Relaxed structures: P63/mmc Pr(0001) on Pm-3m VIr3(100)

6 cells of Pr(0001) on 5 of VIr3(100), with [11-20] along [010]; the film is strained by +1.9% and −1.9% in the plane and −0.1% along its normal. The learned potential PET-MAD placed the film on the substrate, for up to three pairs of terminations. DFT then relaxed up to 6 Å on each side of the interface, with the rest of the substrate held and the rest of the film rigid, and the same atoms of each slab alone.

The interface (Ir60Pr24V20), relaxed in r2SCAN+rVV10:
104
Lattice="3.7997 0 0 0 18.9983 0 0 0 38.4" pbc="T T F"
Ir 1.901 1.896 7.04
Ir 1.901 5.696 7.04
Ir 1.901 9.495 7.04
Ir 1.901 13.295 7.04
Ir 1.901 17.095 7.04
V 0.007 -0.001 7.15
V 0.007 3.798 7.15
V 0.007 7.598 7.15
V 0.007 11.398 7.15
V 0.007 15.197 7.15
Ir 1.9 -0.002 8.913
Ir 0.001 1.897 8.913
Ir 1.9 3.798 8.913
Ir 0.001 5.696 8.913
Ir 1.9 7.598 8.913
Ir 0.001 9.496 8.913
Ir 1.9 11.397 8.913
Ir 0.001 13.296 8.913
Ir 1.9 15.197 8.913
Ir 0.001 17.095 8.913
Ir 1.898 1.898 10.835
Ir 1.898 5.697 10.835
Ir 1.898 9.497 10.835
Ir 1.898 13.297 10.835
Ir 1.898 17.096 10.835
V 0.003 3.798 10.918
V 0.003 7.597 10.918
V 0.003 11.397 10.918
V 0.003 15.197 10.918
V 0.003 18.996 10.918
Ir 1.9 0 12.748
Ir 0 1.9 12.748
Ir 1.9 3.8 12.748
Ir 0 5.699 12.748
Ir 1.9 7.599 12.748
Ir 0 9.499 12.748
Ir 1.9 11.399 12.748
Ir 0 13.299 12.748
Ir 1.9 15.199 12.748
Ir 0 17.099 12.748
V 0 0 14.648
Ir 1.9 1.9 14.648
V 0 3.8 14.648
Ir 1.9 5.699 14.648
V 0 7.599 14.648
Ir 1.9 9.499 14.648
V 0 11.399 14.648
Ir 1.9 13.299 14.648
V 0 15.199 14.648
Ir 1.9 17.099 14.648
Ir 1.9 -0.002 16.507
Ir 0.006 1.901 16.505
Ir 1.901 3.8 16.507
Ir 3.797 5.708 16.515
Ir 1.902 7.597 16.508
Ir 3.799 9.503 16.51
Ir 1.895 11.4 16.511
Ir 3.799 13.293 16.509
Ir 1.9 15.202 16.511
Ir 3.796 17.091 16.515
Ir 1.933 1.9 18.418
Ir 1.883 5.706 18.443
Ir 1.901 9.489 18.434
Ir 1.902 13.313 18.434
Ir 1.878 17.09 18.446
V 0.019 3.809 18.548
V 3.776 7.586 18.531
V 0.015 11.397 18.476
V 3.778 15.207 18.54
V 0.01 18.994 18.56
Ir 0.044 1.915 20.239
Ir 1.936 3.797 20.244
Ir 0.004 9.524 20.241
Ir 1.943 11.399 20.235
Ir 0.011 13.266 20.237
Ir 1.92 0.007 20.252
Ir 3.78 5.73 20.284
Ir 1.851 7.6 20.274
Ir 1.854 15.195 20.286
Ir 3.772 17.066 20.283
Pr 3.417 7.902 22.597
Pr 0.376 11.337 22.56
Pr 3.368 14.694 22.642
Pr 2.535 1.787 22.667
Pr 1.416 17.625 22.706
Pr 1.251 4.904 22.76
Pr 1.242 13.443 25.747
Pr 1.062 0.79 25.824
Pr 3.055 3.93 25.802
Pr 1.221 7.137 25.787
Pr 2.899 10.3 25.808
Pr 3.103 16.6 25.82
Pr 3.049 0.338 28.822
Pr 1.15 3.505 28.822
Pr 3.049 6.671 28.822
Pr 1.15 9.838 28.822
Pr 3.049 13.004 28.822
Pr 1.15 16.17 28.822
Pr 1.142 1.474 31.617
Pr 3.042 4.64 31.617
Pr 1.142 7.806 31.617
Pr 3.042 10.973 31.617
Pr 1.142 14.139 31.617
Pr 3.042 17.305 31.617

The strained slab of P63/mmc Pr(0001) alone (Pr24), relaxed in r2SCAN+rVV10:
24
Lattice="3.7997 0 0 0 18.9983 0 0 0 22.4" pbc="T T F"
Pr 2.778 0.92 6.811
Pr 0.881 4.101 6.781
Pr 2.779 7.249 6.828
Pr 0.886 10.433 6.776
Pr 2.779 13.584 6.816
Pr 0.881 16.757 6.795
Pr 2.78 3.156 9.613
Pr 2.784 9.49 9.613
Pr 0.872 12.653 9.641
Pr 2.778 15.821 9.625
Pr 0.874 18.991 9.641
Pr 0.875 6.323 9.653
Pr 0.92 2.722 12.731
Pr 2.82 5.888 12.731
Pr 0.92 9.055 12.731
Pr 2.82 12.221 12.731
Pr 0.92 15.387 12.731
Pr 2.82 18.554 12.731
Pr 0.913 0.691 15.527
Pr 2.813 3.857 15.527
Pr 0.913 7.023 15.527
Pr 2.813 10.19 15.527
Pr 0.913 13.356 15.527
Pr 2.813 16.523 15.527

The interface (Ir60Pr24V20), relaxed in r2SCAN+rVV10:
104
Lattice="3.7997 0 0 0 18.9983 0 0 0 38.4" pbc="T T F"
Ir 1.906 -0.001 7.05
Ir 0.002 1.901 7.049
Ir 1.906 3.799 7.05
Ir 0.002 5.7 7.049
Ir 1.906 7.599 7.05
Ir 0.002 9.5 7.049
Ir 1.906 11.398 7.05
Ir 0.002 13.3 7.049
Ir 1.906 15.198 7.05
Ir 0.002 17.099 7.049
V 0.005 0 8.768
Ir 1.898 1.899 8.833
V 0.005 3.8 8.768
Ir 1.898 5.699 8.833
V 0.005 7.6 8.768
Ir 1.898 9.498 8.833
V 0.005 11.399 8.768
Ir 1.898 13.298 8.833
V 0.005 15.199 8.768
Ir 1.898 17.098 8.833
Ir 1.899 0.001 10.756
Ir 0 1.9 10.756
Ir 1.899 3.8 10.756
Ir 0 5.699 10.756
Ir 1.899 7.6 10.756
Ir 0 9.499 10.756
Ir 1.899 11.4 10.756
Ir 0 13.299 10.756
Ir 1.899 15.199 10.756
Ir 0 17.098 10.756
V 0 0 12.633
Ir 1.9 1.9 12.633
V 0 3.8 12.633
Ir 1.9 5.699 12.633
V 0 7.599 12.633
Ir 1.9 9.499 12.633
V 0 11.399 12.633
Ir 1.9 13.299 12.633
V 0 15.199 12.633
Ir 1.9 17.099 12.633
Ir 1.9 0 14.533
Ir 0 1.9 14.533
Ir 1.9 3.8 14.533
Ir 0 5.699 14.533
Ir 1.9 7.599 14.533
Ir 0 9.499 14.533
Ir 1.9 11.399 14.533
Ir 0 13.299 14.533
Ir 1.9 15.199 14.533
Ir 0 17.099 14.533
V 0 0.006 16.39
Ir 1.9 1.886 16.444
V 0 3.791 16.375
Ir 1.9 5.701 16.41
V 0 7.61 16.376
Ir 1.9 9.51 16.447
V 0 11.394 16.392
Ir 1.9 13.277 16.423
V 0 15.199 16.373
Ir 1.9 17.121 16.427
Ir 1.9 3.775 18.344
Ir 0 5.697 18.282
Ir 1.9 7.623 18.348
Ir 0 13.281 18.334
Ir 1.9 15.2 18.256
Ir 0 17.11 18.348
Ir 0 1.899 18.377
Ir 0 9.499 18.383
Ir 1.9 11.402 18.408
Ir 1.9 18.99 18.415
V 0 15.185 20.015
V 0 3.886 20.113
Ir 1.9 5.698 20.12
V 0 7.522 20.125
V 0 0.018 20.166
V 3.799 11.383 20.17
Ir 1.9 13.381 20.236
Ir 1.9 1.9 20.305
Ir 1.9 9.501 20.323
Ir 1.9 17.017 20.253
Pr 3.799 2.353 22.619
Pr 3.797 9.106 22.614
Pr 1.899 12.08 22.685
Pr 0.002 15.371 22.68
Pr 1.899 18.467 22.669
Pr 1.892 5.797 22.774
Pr 3.798 5.197 25.735
Pr 1.907 8.421 25.738
Pr 1.902 14.74 25.699
Pr 0.004 17.87 25.742
Pr 1.903 2.053 25.796
Pr 0.004 11.526 25.791
Pr 0.005 2.987 28.75
Pr 1.905 6.153 28.75
Pr 0.005 9.32 28.75
Pr 1.905 12.486 28.75
Pr 0.005 15.652 28.75
Pr 1.905 18.819 28.75
Pr 3.797 0.956 31.546
Pr 1.897 4.122 31.546
Pr 3.797 7.288 31.546
Pr 1.897 10.455 31.546
Pr 3.797 13.621 31.546
Pr 1.897 16.788 31.546
